Relaxed structures: P63/mmc C(0001) on I4/mcm W2B(211)

19 cells of C(0001) on 3 of W2B(211), with [7-5-20] along [1-31]; the film is strained by +2.8% and −2.3% in the plane and +0.2% along its normal. The learned potential PET-MAD placed the film on the substrate, for up to three pairs of terminations. DFT then relaxed up to 6 Å on each side of the interface, with the rest of the substrate held and the rest of the film rigid, and the same atoms of each slab alone.

The strained slab of P63/mmc C(0001) alone (C152), relaxed in r2SCAN+rVV10:
152
Lattice="-5.4687 7.2473 0 -8.2807 -7.2473 0 0 0 24" pbc="T T F"
C -7.727 -5.051 7.05
C -9.878 -1.884 7.05
C -4.816 -1.237 7.05
C -0.901 0.285 7.05
C -5.821 1.051 7.05
C -7.871 -6.455 7.051
C -10.188 -4.674 7.051
C -6.415 -4.548 7.05
C -8.877 -4.17 7.053
C -6.272 -3.143 7.05
C -8.729 -2.766 7.052
C -4.96 -2.641 7.051
C -11.192 -2.383 7.051
C -7.419 -2.259 7.052
C -2.356 -1.622 7.051
C -12.338 -1.496 7.051
C -7.274 -0.855 7.052
C -3.503 -0.738 7.051
C -9.737 -0.478 7.052
C -5.963 -0.354 7.052
C -12.193 -0.092 7.05
C -8.425 0.026 7.051
C -10.881 0.41 7.051
C -3.361 0.667 7.052
C -2.049 1.169 7.051
C -8.277 1.431 7.051
C -4.508 1.553 7.051
C -10.738 1.814 7.051
C -6.967 1.936 7.053
C -9.426 2.313 7.05
C -4.363 2.958 7.05
C -6.827 3.34 7.051
C -3.051 3.46 7.05
C -9.285 3.718 7.052
C -5.513 3.838 7.051
C -7.975 4.221 7.05
C -5.366 5.242 7.051
C -6.513 6.128 7.051
C -9.128 -5.582 10.387
C -7.817 -5.077 10.387
C -5.214 -4.055 10.387
C -7.672 -3.674 10.388
C -10.134 -3.296 10.387
C -6.36 -3.169 10.387
C -8.822 -2.793 10.387
C -11.281 -2.412 10.388
C -3.756 -2.147 10.388
C -6.22 -1.765 10.388
C -2.443 -1.645 10.387
C -8.68 -1.389 10.388
C -4.906 -1.266 10.388
C -11.136 -1.008 10.387
C -7.369 -0.883 10.387
C -9.825 -0.501 10.388
C -2.301 -0.241 10.387
C -12.28 -0.119 10.387
C -4.765 0.139 10.388
C -0.989 0.261 10.387
C -7.222 0.52 10.388
C -3.452 0.639 10.387
C -9.68 0.903 10.388
C -5.911 1.024 10.388
C -12.14 1.285 10.388
C -8.368 1.406 10.387
C -10.827 1.788 10.388
C -3.308 2.043 10.387
C -5.768 2.428 10.388
C -1.996 2.548 10.388
C -8.225 2.81 10.388
C -4.454 2.928 10.388
C -6.913 3.314 10.387
C -9.37 3.696 10.388
C -4.313 4.332 10.388
C -6.767 4.717 10.388
C -5.455 5.221 10.387
C -5.311 6.624 10.388
C -7.862 -6.477 13.732
C -7.718 -5.074 13.732
C -10.177 -4.693 13.732
C -6.407 -4.57 13.732
C -8.865 -4.188 13.732
C -6.263 -3.167 13.732
C -8.721 -2.785 13.732
C -4.951 -2.662 13.732
C -11.18 -2.404 13.732
C -7.41 -2.281 13.732
C -9.869 -1.899 13.732
C -2.348 -1.641 13.732
C -12.328 -1.518 13.732
C -4.807 -1.26 13.732
C -7.266 -0.878 13.732
C -3.496 -0.755 13.732
C -9.725 -0.497 13.732
C -5.955 -0.374 13.732
C -12.184 -0.115 13.732
C -8.413 0.008 13.732
C -0.893 0.266 13.732
C -10.872 0.389 13.732
C -3.352 0.648 13.732
C -5.81 1.029 13.732
C -2.04 1.152 13.732
C -8.269 1.41 13.732
C -4.499 1.533 13.732
C -10.728 1.792 13.732
C -6.958 1.915 13.732
C -9.416 2.296 13.732
C -4.355 2.936 13.732
C -6.814 3.318 13.732
C -3.043 3.441 13.732
C -9.273 3.699 13.732
C -5.502 3.822 13.732
C -7.961 4.203 13.732
C -5.358 5.225 13.732
C -6.506 6.111 13.732
C -9.059 -5.527 17.266
C -7.748 -5.023 17.266
C -10.207 -4.642 17.266
C -5.145 -4.002 17.266
C -7.604 -3.62 17.266
C -10.063 -3.239 17.266
C -6.292 -3.116 17.266
C -8.751 -2.734 17.266
C -11.21 -2.353 17.266
C -3.69 -2.095 17.266
C -6.149 -1.713 17.266
C -2.378 -1.59 17.266
C -8.607 -1.332 17.266
C -4.837 -1.209 17.266
C -11.066 -0.95 17.266
C -7.296 -0.827 17.266
C -9.754 -0.446 17.266
C -2.234 -0.187 17.266
C -12.213 -0.064 17.266
C -4.693 0.194 17.266
C -0.923 0.317 17.266
C -7.152 0.576 17.266
C -3.381 0.699 17.266
C -9.611 0.957 17.266
C -5.84 1.08 17.266
C -12.069 1.339 17.266
C -8.299 1.461 17.266
C -10.758 1.843 17.266
C -3.237 2.101 17.266
C -5.696 2.483 17.266
C -8.155 2.864 17.266
C -4.385 2.987 17.266
C -6.843 3.369 17.266
C -9.302 3.75 17.266
C -4.241 4.39 17.266
C -6.7 4.771 17.266
C -5.388 5.276 17.266
C -5.244 6.679 17.266
